Relaxed structures from a DFT study of these cases:
- N on O's site with added F near the interface of amorphous SiO2 on amorphous InGaZnO4 (model 2)
- N on O's site near the interface of amorphous SiO2 on amorphous InGaZnO4 (model 2)

They can include metastable forms and reference structures, such as a clean host or a free molecule. Learned potentials proposed many of the starting structures, and made any amorphous part.

A periodic cell (FGa20In20NO149Si35Zn20, charge +1, net moment 1 μB), relaxed in r2SCAN:
246
Lattice="11 0 0 0 11 0 0 0 26.7144" pbc="T T T"
O 7.011 1.462 0.148
In 8.466 5.83 0.126
O 3.533 9.018 0.137
Zn 9.034 1.153 0.208
O 7.278 3.957 0.501
Zn 10.751 3.519 0.561
O 6.678 6.897 0.625
O 6.772 9.48 0.847
Zn 5.906 0.176 0.941
O 9.757 10.518 0.939
Ga 2.563 10.48 1.08
Zn 2.634 7.523 1.201
O 9.728 7.747 1.186
O 3.901 6.177 1.635
Zn 2.371 2.496 1.678
O 4.239 0.053 1.771
O 9.604 2.413 1.812
O 1.45 9.152 1.819
O 1.052 4.033 1.983
O 9.069 5.297 2.131
O 1.653 0.794 2.162
In 8.482 9.194 2.157
Zn 10.61 0.678 2.363
In 5.714 6.569 2.447
Zn 10.633 6.564 2.4
In 7.893 3.422 2.534
O 3.482 3.227 3.015
O 1.466 6.813 2.96
In 2.788 5.172 3.112
O 7.427 7.636 3.249
O 6.67 1.94 3.38
Ga 4.58 10.266 3.426
O 6.671 4.936 3.464
O 8.954 10.757 3.48
Ga 1.678 8.566 3.609
In 10.937 3.543 3.662
O 3.572 8.747 3.725
O 6.36 10.176 3.762
Zn 4.876 2.336 3.968
Ga 8.354 6.003 3.975
O 0.176 1.589 4.202
Zn 1.974 0.898 4.259
O 4.476 6.175 4.335
O 10.027 6.75 4.332
Ga 7.431 0.598 4.449
O 9.101 4.041 4.442
O 3.888 0.574 4.542
O 0.913 9.944 4.724
Zn 10.142 0.045 5.017
O 1.5 4.602 5.018
Zn 6.906 8.584 4.966
Ga 5.79 5.033 5.189
Ga 3.877 7.607 5.386
O 4.586 3.579 5.536
O 7.15 6.512 5.549
O 1.952 7.706 5.559
O 8.747 1.286 5.677
In 0.256 6.268 5.939
Ga 2.788 3.59 6.004
O 5.136 8.894 5.999
O 8.14 9.697 6.023
O 6.244 0.994 6.24
O 2.26 1.822 6.2
In 9.014 3.222 6.439
O 6.986 4.185 6.442
Ga 1.425 9.324 6.399
In 4.492 10.976 6.519
F 0.054 0.121 6.955
O 9.546 5.293 7.048
O 4.273 6.537 6.968
N 10.336 8.035 7.097
Ga 7.738 5.789 7.229
Zn 7.889 0.408 7.322
Zn 6.125 2.677 7.308
O 2.802 10.004 7.295
Ga 0.956 1.676 7.48
Ga 8.598 8.763 7.501
O 10.823 3.074 7.6
Zn 5.571 7.822 7.65
O 2.844 4.009 7.807
O 0.29 8.736 7.832
O 1.325 6.206 8.005
O 7.464 7.469 8.072
O 8.033 2.225 8.183
Ga 3.135 5.809 8.206
Zn 0.001 4.765 8.527
O 4.468 0.689 8.605
O 8.271 10.031 8.828
Zn 3.371 2.47 8.872
O 5.413 3.114 9.032
O 7.291 5.152 9.018
O 1.683 1.323 9.118
O 5.246 8.848 9.182
In 3.463 9.881 9.277
Ga 0.708 7.579 9.431
O 10.345 6.325 9.608
O 4.21 5.837 9.745
O 2.514 7.911 9.771
Ga 8.593 2.492 9.902
Ga 5.69 4.705 9.89
O 9.991 1.302 10.085
Ga 8.657 5.763 10.085
Zn 9.644 10.416 10.168
In 6.847 8.896 10.45
In 5.319 1.415 10.459
Ga 0.671 1.905 10.55
O 10.998 8.993 10.631
O 9.181 4.081 10.689
O 3.667 2.637 10.843
O 0.997 3.715 10.879
O 7.313 1.968 11.166
Ga 3.697 7.12 11.155
O 8.02 7.094 11.176
O 3.258 10.635 11.161
O 5.873 10.626 11.412
Ga 2.696 3.891 11.668
O 6.043 4.762 11.693
O 8.472 9.727 11.669
O 5.365 7.859 11.878
In 1.444 9.984 11.875
Zn 10.572 4.558 12.039
O 0.795 1.01 12.147
O 3.024 5.662 12.205
In 9.655 8.063 12.331
O 10.865 6.387 12.504
O 2.78 8.255 12.454
Zn 7.055 3.38 12.615
In 7.397 0.308 12.67
In 6.744 6.394 12.815
In 4.326 9.717 12.82
Zn 1.448 7.056 13.264
O 2.568 3.418 13.443
O 0.308 8.989 13.514
O 6.146 1.982 13.583
O 8.098 4.718 13.609
O 10.374 3.46 13.723
O 8.927 0.705 13.907
In 0.972 2.045 13.924
O 8.224 7.53 13.882
O 2.391 10.529 13.904
O 5.648 10.587 14.188
In 3.455 5.081 14.268
O 5.271 6.22 14.399
Si 1.128 9.873 14.647
Si 9.185 4.086 14.666
Si 5.584 1.099 14.825
O 0.127 0.086 15.089
O 2.148 6.516 15.112
Si 9.481 10.986 15.21
O 4.097 1.545 15.268
Si 8.168 8.094 15.404
O 8.97 9.475 15.36
O 8.341 3.022 15.54
O 4.022 8.232 15.626
Si 5.297 7.233 15.703
O 1.614 2.517 15.764
O 9.858 5.07 15.784
O 6.585 8.17 15.753
O 1.464 8.949 15.915
O 6.546 1.22 16.129
Si 2.532 7.76 16.116
Si 3.135 2.456 16.18
O 3.881 4.011 16.175
O 9.117 0.738 16.58
Si 7.963 1.86 16.589
O 8.81 7.241 16.591
O 5.131 6.225 16.956
Si 9.396 5.847 17.137
Si 4.663 4.762 17.457
O 3.161 1.993 17.708
O 2.604 7.46 17.682
O 5.924 3.904 17.902
O 8.257 5.049 17.953
O 7.961 2.412 18.099
O 10.574 6.186 18.185
O 0.737 0.805 18.403
Si 7.4 3.839 18.58
O 3.638 4.871 18.671
Si 1.997 1.796 18.809
Si 2.584 7.923 19.239
O 9.847 9.79 19.237
O 1.374 3.212 19.27
O 2.999 9.466 19.457
Si 10.841 0.062 19.551
Si 10.857 6.57 19.744
O 1.121 7.566 19.796
O 2.867 1.098 19.985
O 3.632 7.055 20.088
O 7.382 3.892 20.183
Si 3.794 5.461 20.184
O 9.921 1.152 20.345
O 9.67 7.443 20.436
O 0.131 5.176 20.54
Si 2.543 10.613 20.524
Si 9.267 9.007 20.585
O 0.946 10.501 20.608
Si 1.25 4.004 20.679
O 5.261 5.25 20.743
O 7.672 9.072 20.933
O 2.658 4.725 21.055
Si 6.482 4.457 21.407
Si 9.372 0.604 21.779
O 0.971 2.866 21.792
O 9.8 9.993 21.816
O 7.748 0.562 21.861
O 3.167 10.493 21.979
O 5.843 3.233 22.241
Si 7.214 10.036 22.189
O 7.308 5.474 22.312
O 5.625 9.886 22.305
O 10.021 1.512 22.944
Si 4.376 10.612 23.017
Si 0.447 2.254 23.182
O 8.811 7.422 23.337
O 4.862 1.097 23.407
O 9.627 4.999 23.385
Si 8.273 5.896 23.535
Si 5.299 2.626 23.611
O 7.833 9.76 23.671
O 1.377 1.203 24.021
O 3.95 3.368 24.182
O 0.459 3.462 24.24
O 0.959 5.991 24.238
Si 8.871 8.699 24.331
O 3.838 9.92 24.366
Si 10.786 4.894 24.479
O 6.464 2.827 24.736
O 3.232 7.33 24.782
O 10.319 9.2 24.773
O 7.617 5.668 24.961
Si 3.993 8.655 25.343
Si 2.062 6.363 25.358
O 5.581 8.354 25.371
Si 1.218 1.246 25.644
Si 3.471 3.522 25.713
O 8.168 8.248 25.75
O 2.739 4.948 25.911
O 10.269 4.925 26.037
O 10.805 1.811 26.206
O 2.4 2.339 26.25
O 1.54 10.785 26.256
Si 6.39 2.925 26.353
O 1.299 7.16 26.545
Si 6.73 8.262 26.468
O 4.777 3.187 26.666
In 10.996 8.999 26.702

A periodic cell (FGa20In20NO149Si35Zn20, charge +1, net moment 1 μB), relaxed in r2SCAN:
246
Lattice="11 0 0 0 11 0 0 0 26.7144" pbc="T T T"
In 8.4 5.768 0.028
In 0.016 9.069 0.033
O 3.559 9.058 0.148
Zn 9.038 1.2 0.228
O 7.016 1.463 0.175
Zn 10.79 3.542 0.526
O 7.259 3.956 0.518
O 6.746 6.91 0.733
Zn 5.928 0.153 0.946
O 6.852 9.486 0.888
O 9.762 10.596 1.023
Ga 2.599 10.519 1.084
Zn 2.677 7.568 1.2
O 9.775 7.877 1.284
O 3.999 6.274 1.646
Zn 2.454 2.559 1.661
O 4.278 0.058 1.786
O 9.612 2.473 1.782
O 1.46 9.196 1.784
O 1.104 4.089 1.911
O 9.116 5.356 2.035
O 1.718 0.867 2.136
Zn 10.696 0.767 2.342
Zn 10.755 6.579 2.254
In 8.524 9.254 2.267
In 7.915 3.466 2.552
In 5.749 6.706 2.571
O 3.598 3.339 2.928
O 1.522 6.84 2.913
In 2.891 5.251 3.117
O 6.65 2.052 3.396
O 7.505 7.689 3.444
Ga 4.601 10.299 3.464
In 0.04 3.602 3.609
O 6.793 5.114 3.608
Ga 1.626 8.615 3.592
O 8.951 10.867 3.568
O 3.532 8.818 3.706
O 6.407 10.217 3.749
Ga 8.527 6.021 3.768
Zn 4.856 2.441 4.024
O 0.202 1.663 4.148
Zn 1.974 0.906 4.273
O 10.099 6.812 4.305
O 9.187 4.089 4.351
O 4.474 6.309 4.379
O 3.909 0.662 4.506
Ga 7.346 0.703 4.465
O 0.859 10.043 4.558
Zn 10.137 0.147 5.033
O 1.585 4.619 4.951
Zn 6.955 8.712 5.13
Ga 5.781 5.202 5.303
Ga 3.746 7.782 5.414
O 1.773 7.858 5.476
O 4.61 3.713 5.583
O 8.706 1.321 5.666
In 0.361 6.217 5.831
O 5.086 9.061 5.935
Ga 2.814 3.694 6.106
O 6.693 6.78 6.101
O 6.248 1.015 6.206
O 2.381 1.896 6.234
O 8.327 9.6 6.206
In 9.052 3.292 6.385
O 7.095 4.261 6.363
Ga 1.129 9.524 6.422
In 4.377 0.09 6.52
O 0.066 0.169 6.668
O 9.594 5.366 6.923
O 4.004 6.742 6.972
O 2.74 9.907 7.195
Zn 6.182 2.764 7.251
Ga 7.817 5.871 7.286
Zn 7.873 0.392 7.361
Ga 0.916 1.624 7.375
O 10.869 3.121 7.448
Zn 5.609 7.774 7.465
O 1.14 6.292 7.797
Ga 8.991 8.895 7.751
O 2.762 4.197 7.872
N 10.981 8.852 7.952
O 8.033 2.267 8.131
Ga 2.969 6.06 8.299
O 8.29 7.359 8.408
Zn 0.022 4.747 8.469
O 4.436 0.578 8.582
F 0.262 10.109 8.743
Zn 3.295 2.594 8.881
O 5.339 3.09 8.941
O 8.216 10.127 8.935
O 1.659 1.468 9.046
O 7.153 5.243 8.964
O 5.353 8.684 9.055
In 3.499 9.681 9.144
Ga 0.55 7.589 9.373
O 2.449 7.692 9.619
O 4.162 5.807 9.755
O 10.501 6.117 9.787
Ga 8.544 2.519 9.887
Ga 5.625 4.674 9.86
Ga 8.638 5.913 9.926
O 9.944 1.339 10.115
Zn 9.582 10.464 10.344
In 5.272 1.347 10.373
In 6.857 8.857 10.443
Ga 0.652 1.885 10.526
O 9.035 4.146 10.607
O 3.671 2.611 10.833
O 10.888 8.837 10.79
O 0.973 3.669 10.935
O 3.196 10.453 11.011
O 7.242 1.931 11.11
Ga 3.669 7.016 11.174
O 7.995 7.073 11.204
O 5.815 10.575 11.363
Ga 2.673 3.822 11.704
O 5.96 4.718 11.668
O 8.413 9.692 11.747
In 1.398 9.906 11.847
Zn 10.475 4.582 11.917
O 5.321 7.82 11.855
O 0.809 0.952 12.107
O 2.995 5.589 12.236
In 9.614 7.997 12.405
O 2.716 8.166 12.381
Zn 6.991 3.344 12.566
In 7.322 0.282 12.665
O 10.77 6.297 12.68
In 4.286 9.653 12.75
In 6.713 6.335 12.79
Zn 1.393 7.006 13.275
O 2.579 3.343 13.475
O 6.104 1.947 13.569
O 8.032 4.676 13.578
O 0.304 8.919 13.553
O 10.314 3.43 13.664
O 2.402 10.444 13.844
O 8.903 0.683 13.86
In 0.899 2.042 13.883
O 8.154 7.481 13.908
O 5.607 10.545 14.138
In 3.427 5.05 14.282
O 5.25 6.198 14.392
Si 9.141 4.059 14.619
Si 1.136 9.838 14.632
Si 5.547 1.048 14.805
O 0.119 0.059 15.029
O 2.137 6.505 15.127
Si 9.469 10.962 15.157
O 4.066 1.482 15.272
O 8.936 9.458 15.322
Si 8.143 8.07 15.417
O 8.297 2.994 15.501
O 4.021 8.21 15.63
O 1.564 2.444 15.745
Si 5.284 7.197 15.705
O 9.812 5.037 15.752
O 6.572 8.128 15.818
O 1.488 8.967 15.935
O 6.533 1.157 16.096
Si 2.531 7.752 16.121
Si 3.086 2.399 16.156
O 3.831 3.959 16.169
O 9.118 0.72 16.531
Si 7.945 1.823 16.543
O 8.844 7.243 16.591
O 5.091 6.17 16.942
Si 9.369 5.814 17.108
Si 4.623 4.71 17.443
O 3.121 1.947 17.691
O 2.603 7.446 17.688
O 5.88 3.844 17.887
O 8.194 5.032 17.895
O 7.943 2.38 18.055
O 10.533 6.113 18.19
O 0.712 0.763 18.42
Si 7.371 3.803 18.532
O 3.611 4.833 18.668
Si 1.975 1.757 18.804
Si 2.565 7.894 19.244
O 1.354 3.176 19.263
O 9.834 9.755 19.273
O 2.984 9.433 19.49
Si 10.826 0.028 19.576
Si 10.834 6.53 19.735
O 1.091 7.537 19.773
O 2.851 1.069 19.985
O 7.374 3.867 20.138
O 3.599 7.015 20.101
Si 3.778 5.423 20.178
O 9.906 1.115 20.374
O 0.128 5.147 20.546
O 9.658 7.402 20.452
Si 2.531 10.589 20.543
Si 9.263 8.966 20.617
O 0.934 10.477 20.639
Si 1.241 3.97 20.669
O 5.249 5.22 20.732
O 7.671 9.031 20.976
O 2.654 4.675 21.056
Si 6.503 4.456 21.366
Si 9.373 0.57 21.813
O 0.954 2.834 21.782
O 7.751 0.527 21.914
O 9.793 9.954 21.857
O 3.16 10.485 22.001
O 7.353 5.507 22.219
Si 7.214 10.001 22.224
O 5.91 3.249 22.258
O 5.623 9.873 22.31
O 10.02 1.491 22.972
Si 4.385 10.618 23.017
Si 0.444 2.245 23.181
O 4.868 1.113 23.38
O 9.636 4.989 23.362
O 8.863 7.409 23.361
Si 8.28 5.89 23.48
Si 5.327 2.632 23.604
O 7.803 9.708 23.72
O 1.386 1.205 24.018
O 3.982 3.391 24.168
O 0.472 3.471 24.227
O 0.969 6.009 24.249
Si 8.88 8.678 24.366
O 3.9 9.931 24.39
Si 10.796 4.904 24.454
O 6.476 2.799 24.753
O 3.241 7.356 24.81
O 10.298 9.239 24.831
O 7.557 5.626 24.875
Si 2.07 6.381 25.375
Si 4.029 8.667 25.368
O 5.612 8.333 25.451
Si 1.232 1.261 25.639
Si 3.484 3.537 25.692
O 8.198 8.153 25.779
O 2.76 4.964 25.908
O 10.248 4.939 26.006
O 10.816 1.823 26.2
O 2.411 2.359 26.224
O 1.554 10.806 26.261
Si 6.38 2.909 26.366
Si 6.777 8.252 26.533
O 1.306 7.159 26.575
O 4.774 3.186 26.662

A periodic cell (FGa20In20NO149Si35Zn20, charge +2), relaxed in r2SCAN:
246
Lattice="11 0 0 0 11 0 0 0 26.7144" pbc="T T T"
In 8.391 5.757 0.01
In 0.029 9.068 0.033
Zn 9.042 1.207 0.214
O 7.021 1.462 0.179
O 3.566 9.052 0.158
Zn 10.793 3.544 0.521
O 7.26 3.952 0.516
O 6.746 6.906 0.736
Zn 5.916 0.148 0.918
O 6.845 9.482 0.889
O 9.766 10.605 1.026
Ga 2.6 10.519 1.089
Zn 2.682 7.572 1.203
O 9.787 7.901 1.303
O 3.994 6.266 1.644
Zn 2.437 2.544 1.652
O 4.277 0.062 1.79
O 9.618 2.475 1.795
O 1.472 9.191 1.79
O 1.105 4.084 1.917
O 9.121 5.366 2.027
O 1.697 0.857 2.158
Zn 10.758 6.582 2.25
In 8.506 9.253 2.269
Zn 10.647 0.753 2.392
In 7.912 3.471 2.544
In 5.747 6.7 2.567
O 3.581 3.317 2.928
O 1.529 6.841 2.903
In 2.883 5.236 3.107
O 6.648 2.06 3.397
O 7.503 7.686 3.445
Ga 4.616 10.292 3.463
O 8.991 10.877 3.54
In 0.035 3.586 3.607
O 6.798 5.113 3.603
Ga 1.645 8.61 3.599
O 3.557 8.8 3.701
Ga 8.534 6.024 3.762
O 6.427 10.224 3.757
Zn 4.847 2.423 4.014
O 0.184 1.641 4.156
Zn 1.965 0.885 4.297
O 9.188 4.094 4.349
O 10.11 6.806 4.306
O 4.472 6.289 4.377
O 3.911 0.647 4.508
Ga 7.351 0.721 4.463
O 0.894 10.034 4.566
O 1.586 4.613 4.944
Zn 10.105 0.095 5.079
Zn 6.969 8.707 5.131
Ga 5.787 5.195 5.294
Ga 3.76 7.765 5.412
O 1.79 7.841 5.482
O 4.622 3.695 5.581
O 8.687 1.328 5.673
In 0.366 6.208 5.836
O 5.1 9.051 5.933
Ga 2.821 3.687 6.087
O 6.699 6.785 6.095
O 6.236 1.012 6.221
O 2.367 1.894 6.21
O 8.388 9.596 6.163
In 9.044 3.295 6.375
O 7.093 4.268 6.368
Ga 1.149 9.518 6.423
In 4.386 0.072 6.522
O 0.09 0.162 6.675
O 9.595 5.367 6.933
O 4.018 6.73 6.977
Zn 6.166 2.768 7.236
O 2.759 9.896 7.2
Ga 7.818 5.879 7.283
Zn 7.874 0.411 7.36
Ga 0.911 1.633 7.366
O 10.852 3.119 7.455
Zn 5.615 7.771 7.468
Ga 9.012 8.903 7.736
O 1.147 6.268 7.809
O 2.78 4.173 7.859
N 0 8.85 7.956
O 8.001 2.287 8.14
Ga 2.974 6.041 8.293
O 8.294 7.373 8.399
Zn 0.004 4.743 8.483
O 4.414 0.607 8.592
F 0.288 10.103 8.75
Zn 3.319 2.572 8.866
O 5.334 3.1 8.94
O 8.227 10.144 8.901
O 1.665 1.492 9.036
O 7.14 5.268 8.965
O 5.361 8.71 9.043
In 3.497 9.681 9.153
Ga 0.562 7.597 9.382
O 2.456 7.701 9.623
O 4.146 5.797 9.762
O 10.5 6.135 9.793
Ga 8.534 2.529 9.89
Ga 5.625 4.688 9.868
Ga 8.633 5.931 9.921
O 9.941 1.351 10.093
Zn 9.581 10.475 10.325
In 5.276 1.34 10.392
In 6.85 8.858 10.447
Ga 0.646 1.899 10.514
O 9.042 4.159 10.585
O 3.675 2.626 10.819
O 10.888 8.847 10.794
O 0.969 3.684 10.917
O 3.201 10.457 11.02
O 7.237 1.939 11.114
Ga 3.663 7.019 11.175
O 7.994 7.083 11.205
O 5.816 10.571 11.372
Ga 2.665 3.84 11.691
O 5.958 4.72 11.671
O 8.412 9.707 11.726
O 5.315 7.821 11.85
Zn 10.461 4.564 11.923
In 1.395 9.92 11.851
O 0.805 0.963 12.091
O 2.98 5.6 12.243
In 9.609 8.022 12.403
O 2.71 8.175 12.377
Zn 6.978 3.345 12.585
O 10.79 6.308 12.63
In 7.32 0.284 12.676
In 6.716 6.337 12.795
In 4.286 9.65 12.769
Zn 1.398 7.016 13.287
O 2.588 3.333 13.454
O 6.089 1.943 13.565
O 8.043 4.678 13.564
O 0.306 8.909 13.557
O 10.324 3.443 13.66
O 8.917 0.691 13.845
O 2.394 10.45 13.836
In 0.901 2.037 13.877
O 8.172 7.475 13.902
O 5.609 10.544 14.144
In 3.427 5.039 14.29
O 5.249 6.191 14.385
Si 9.143 4.062 14.62
Si 1.135 9.838 14.635
Si 5.541 1.049 14.812
O 0.12 0.063 15.02
O 2.133 6.508 15.117
Si 9.468 10.969 15.15
O 4.058 1.478 15.273
O 8.931 9.465 15.298
Si 8.149 8.072 15.412
O 8.299 2.991 15.487
O 4.022 8.204 15.614
O 1.568 2.473 15.726
O 9.809 5.046 15.746
Si 5.285 7.191 15.7
O 6.575 8.122 15.796
O 1.493 8.969 15.934
O 6.532 1.166 16.094
Si 2.534 7.752 16.122
Si 3.085 2.401 16.162
O 3.833 3.957 16.17
O 9.116 0.722 16.522
Si 7.946 1.829 16.543
O 8.854 7.254 16.587
O 5.092 6.167 16.936
Si 9.366 5.82 17.11
Si 4.624 4.71 17.448
O 3.1 1.94 17.69
O 2.61 7.445 17.685
O 5.879 3.84 17.886
O 8.182 5.04 17.881
O 7.952 2.389 18.049
O 10.528 6.11 18.194
O 0.699 0.763 18.426
Si 7.37 3.809 18.531
O 3.607 4.835 18.667
Si 1.962 1.754 18.814
Si 2.563 7.894 19.244
O 1.348 3.177 19.268
O 9.822 9.755 19.281
O 2.981 9.433 19.489
Si 10.817 0.025 19.585
Si 10.831 6.531 19.739
O 1.086 7.54 19.764
O 2.844 1.067 19.99
O 7.377 3.87 20.135
O 3.594 7.014 20.102
Si 3.775 5.423 20.179
O 9.9 1.113 20.387
O 9.656 7.4 20.459
Si 2.525 10.585 20.546
O 0.129 5.15 20.552
Si 9.257 8.964 20.626
O 0.928 10.472 20.642
Si 1.24 3.972 20.674
O 5.25 5.22 20.725
O 7.666 9.026 20.99
O 2.655 4.671 21.058
Si 6.503 4.46 21.362
Si 9.37 0.566 21.825
O 0.951 2.836 21.789
O 7.748 0.523 21.932
O 9.789 9.95 21.868
O 3.152 10.479 22.006
O 7.357 5.515 22.208
Si 7.208 9.998 22.234
O 5.911 3.257 22.261
O 5.617 9.871 22.323
O 10.021 1.485 22.984
Si 4.378 10.619 23.02
Si 0.443 2.243 23.185
O 4.857 1.116 23.378
O 9.633 4.982 23.364
O 8.876 7.404 23.372
Si 8.28 5.888 23.472
Si 5.323 2.633 23.601
O 7.794 9.699 23.733
O 1.389 1.204 24.024
O 3.98 3.393 24.175
O 0.473 3.467 24.236
O 0.965 6.009 24.256
Si 8.877 8.676 24.371
O 3.896 9.937 24.401
Si 10.795 4.901 24.453
O 6.472 2.793 24.754
O 3.239 7.355 24.82
O 10.292 9.252 24.843
O 7.545 5.623 24.863
Si 2.068 6.378 25.379
Si 4.03 8.665 25.368
O 5.612 8.33 25.452
Si 1.232 1.261 25.641
Si 3.484 3.537 25.697
O 8.204 8.143 25.789
O 2.755 4.962 25.919
O 10.245 4.939 26.008
O 10.817 1.823 26.208
O 2.41 2.356 26.238
O 1.553 10.806 26.273
Si 6.378 2.905 26.363
Si 6.777 8.246 26.532
O 1.305 7.159 26.583
O 4.774 3.184 26.67

A periodic cell (FGa20In20NO149Si35Zn20, charge +4), relaxed in r2SCAN:
246
Lattice="11 0 0 0 11 0 0 0 26.7144" pbc="T T T"
O 6.935 1.333 0.022
In 8.414 5.782 0.113
O 3.428 8.961 0.119
O 7.281 3.818 0.469
O 6.622 6.817 0.634
Zn 10.734 3.443 0.657
Zn 5.736 0.078 0.798
O 6.611 9.394 0.809
O 9.55 10.423 0.767
O 9.614 7.687 1.141
Ga 2.442 10.387 1.077
Zn 2.554 7.466 1.181
O 4.089 0.032 1.74
Zn 2.458 2.379 1.66
O 3.818 6.145 1.662
O 1.346 9.069 1.833
O 1.121 3.896 2.013
Zn 10.437 0.551 2.078
In 8.354 9.173 2.099
O 1.44 0.78 2.241
O 9.757 2.431 2.176
O 9.007 5.269 2.167
Zn 10.585 6.528 2.314
In 5.623 6.552 2.439
In 7.891 3.397 2.467
O 3.564 3.151 2.986
O 1.362 6.69 3.004
In 2.76 5.067 3.093
O 7.28 7.674 3.211
O 6.73 1.974 3.422
O 6.732 4.953 3.446
Ga 4.516 10.215 3.386
O 9.009 10.727 3.417
Ga 1.571 8.454 3.624
In 0.12 3.188 3.705
O 6.315 10.189 3.653
O 3.467 8.722 3.79
Ga 8.298 6.158 3.865
Zn 4.912 2.305 4.016
Zn 1.975 0.683 4.166
O 9.884 7.058 4.23
Ga 7.43 0.551 4.436
O 4.491 6.187 4.416
O 3.863 0.544 4.502
O 9.708 4.317 4.702
O 0.895 9.914 4.683
Zn 10.206 0.072 4.941
Zn 6.737 8.58 4.917
O 0.532 1.639 5.041
O 1.658 4.537 4.983
Ga 5.898 5.068 5.147
In 0.043 5.932 5.499
Ga 3.751 7.577 5.463
O 8.796 1.282 5.601
O 4.721 3.645 5.586
O 7.194 6.539 5.558
O 1.74 7.594 5.578
O 7.924 9.798 5.939
O 5.099 8.831 6.04
O 6.223 1.018 6.134
Ga 2.938 3.745 6.105
O 7.2 4.172 6.3
In 9.13 3.199 6.414
Ga 1.365 9.286 6.381
In 4.464 10.98 6.485
O 2.757 1.914 6.567
O 10.056 8.384 6.941
Zn 6.133 2.759 7.105
F 0.176 10.918 7.068
Ga 1.02 1.643 7.193
O 9.693 5.473 7.219
Ga 7.808 5.775 7.237
O 3.915 6.712 7.162
O 2.812 9.922 7.243
Zn 7.845 0.518 7.279
Ga 8.198 8.876 7.429
O 10.872 3.008 7.571
Zn 5.435 7.736 7.76
O 2.669 4.235 7.858
O 8.054 2.28 8.127
O 7.394 7.435 8.095
N 10.535 8.242 8.103
O 0.73 8.558 8.149
Zn 3.375 2.368 8.494
Ga 2.917 5.948 8.51
O 4.595 0.51 8.585
Zn 10.962 4.624 8.612
O 5.224 3.005 8.757
O 8.232 10.104 8.813
O 7.065 5.045 8.881
O 1.738 1.385 9.007
O 1.095 6.085 9.075
In 3.502 9.848 9.265
O 5.253 8.703 9.372
Ga 8.651 2.55 9.824
Ga 5.443 4.458 9.896
O 4.211 5.83 9.873
O 2.708 7.947 9.925
O 10.036 1.375 10.08
Zn 9.671 10.491 10.131
O 9.451 4.294 10.292
Ga 8.046 5.544 10.321
Ga 0.956 7.469 10.283
In 5.257 1.393 10.403
Ga 0.758 1.945 10.44
In 6.939 8.956 10.494
O 0.126 9.146 10.748
O 1.204 3.718 10.863
O 7.343 2.136 11.087
O 4.396 3.232 11.086
O 8.259 7.173 11.117
O 3.415 10.86 11.117
Ga 3.962 7.219 11.234
O 6.557 4.984 11.423
O 5.99 10.713 11.436
Ga 2.869 4.041 11.663
O 8.553 9.835 11.664
Zn 10.767 4.68 11.858
O 0.244 6.653 11.893
In 1.621 10.187 11.931
O 5.589 7.923 12.013
O 0.866 1.132 12.094
O 3.117 5.821 12.307
In 9.773 8.249 12.362
O 2.989 8.448 12.449
Zn 6.99 3.474 12.612
In 7.496 0.478 12.651
In 6.896 6.513 12.946
In 4.474 9.88 12.869
Zn 1.679 7.213 13.27
O 2.635 3.483 13.393
O 8.136 4.802 13.547
O 6.182 2.083 13.573
O 10.492 3.749 13.593
O 0.481 8.957 13.568
O 9.084 0.855 13.821
In 0.996 2.189 13.857
O 8.522 7.507 13.902
O 2.467 10.645 13.905
O 5.787 10.704 14.232
In 3.466 5.094 14.365
O 5.342 6.164 14.405
Si 9.265 4.231 14.602
Si 1.24 9.944 14.685
Si 5.656 1.22 14.859
O 0.194 0.131 15.048
Si 9.551 0.099 15.149
O 2.188 6.614 15.111
O 8.948 9.614 15.209
O 4.148 1.601 15.285
O 8.516 3.075 15.422
Si 8.318 8.163 15.399
O 6.714 8.078 15.625
O 4.139 8.225 15.639
O 1.64 2.599 15.699
O 9.85 5.236 15.736
Si 5.387 7.193 15.707
O 1.633 9.071 15.962
O 6.633 1.415 16.129
Si 3.139 2.475 16.194
O 3.891 4.029 16.212
Si 2.634 7.823 16.16
O 9.178 0.817 16.528
Si 8.086 1.998 16.551
O 9.003 7.443 16.641
O 5.191 6.215 16.969
Si 9.414 5.956 17.143
Si 4.683 4.77 17.502
O 3.092 1.978 17.7
O 2.671 7.479 17.708
O 5.933 3.89 17.934
O 8.16 5.227 17.857
O 8.134 2.602 18.03
O 10.585 6.114 18.224
O 0.684 0.798 18.401
Si 7.436 3.953 18.556
O 3.621 4.887 18.675
Si 1.943 1.783 18.823
O 9.799 9.771 19.221
O 1.327 3.198 19.298
Si 2.582 7.918 19.28
Si 10.788 0.045 19.546
O 2.99 9.458 19.509
Si 10.853 6.55 19.777
O 1.099 7.566 19.778
O 2.82 1.088 19.992
O 7.433 3.965 20.16
Si 3.767 5.437 20.21
O 3.59 7.03 20.153
O 9.858 1.127 20.342
O 9.644 7.418 20.431
Si 2.489 10.609 20.546
O 0.134 5.176 20.603
Si 9.217 8.976 20.56
O 0.891 10.486 20.605
Si 1.228 3.978 20.715
O 5.251 5.223 20.715
O 7.615 9.024 20.889
O 2.657 4.661 21.079
Si 6.466 4.431 21.381
O 7.668 0.514 21.84
Si 9.292 0.564 21.76
O 0.921 2.844 21.835
O 9.727 9.956 21.807
O 3.071 10.516 22.024
Si 7.125 9.984 22.129
O 5.815 3.18 22.179
O 5.533 9.835 22.243
O 7.239 5.435 22.345
O 9.929 1.466 22.947
Si 4.325 10.576 23.006
Si 0.364 2.188 23.184
O 4.862 1.042 23.416
O 8.791 7.343 23.357
O 9.524 4.879 23.457
Si 5.265 2.585 23.553
Si 8.206 5.835 23.558
O 7.715 9.687 23.628
O 1.258 1.111 24.046
O 3.899 3.297 24.151
O 0.371 3.348 24.309
O 0.846 5.89 24.27
Si 8.768 8.655 24.294
O 3.812 9.885 24.377
Si 10.693 4.779 24.532
O 6.433 2.824 24.68
O 10.191 9.234 24.749
O 3.083 7.295 24.759
O 7.532 5.643 24.988
Si 3.892 8.589 25.315
Si 1.974 6.276 25.351
O 5.457 8.195 25.362
Si 1.109 1.2 25.657
Si 3.416 3.446 25.676
O 8.068 8.222 25.728
O 2.696 4.879 25.9
O 10.204 4.811 26.111
O 10.674 1.726 26.284
O 2.322 2.269 26.256
Si 6.343 2.845 26.29
O 1.399 10.741 26.31
Zn 8.87 0.877 26.446
Si 6.626 8.161 26.433
O 4.731 3.091 26.631
O 1.205 7.058 26.564
In 10.896 8.877 26.626
